Relaxed crystal structures

CaTmIn6 (P4/mmm), relaxed in r2SCAN:
{"group": "P4/mmm", "cell": {"a": 4.62, "c": 9.249}, "sites": [["Ca", "1a", 0, 0, 0], ["Tm", "1b", 0, 0, 0.5], ["In", "1c", 0.5, 0.5, 0], ["In", "1d", 0.5, 0.5, 0.5], ["In", "4i", 0, 0.5, 0.2536]]}

CaPtIn5 (P4/mmm), relaxed in r2SCAN:
{"group": "P4/mmm", "cell": {"a": 4.706, "c": 7.506}, "sites": [["Ca", "1a", 0, 0, 0], ["Pt", "1b", 0, 0, 0.5], ["In", "1c", 0.5, 0.5, 0], ["In", "4i", 0, 0.5, 0.298]]}

Ca4ZnIn3 (P4/mmm), relaxed in r2SCAN:
{"group": "P4/mmm", "cell": {"a": 3.74, "c": 15.622}, "sites": [["Ca", "2g", 0, 0, 0.115], ["Ca", "2g", 0, 0, 0.373], ["Zn", "1c", 0.5, 0.5, 0], ["In", "1d", 0.5, 0.5, 0.5], ["In", "2h", 0.5, 0.5, 0.2438]]}

Ca2MgIn8 (P4/mmm), relaxed in r2SCAN:
{"group": "P4/mmm", "cell": {"a": 4.871, "c": 12.107}, "sites": [["Ca", "2g", 0, 0, 0.316], ["Mg", "1a", 0, 0, 0], ["In", "2e", 0, 0.5, 0.5], ["In", "2h", 0.5, 0.5, 0.3096], ["In", "4i", 0, 0.5, 0.1356]]}
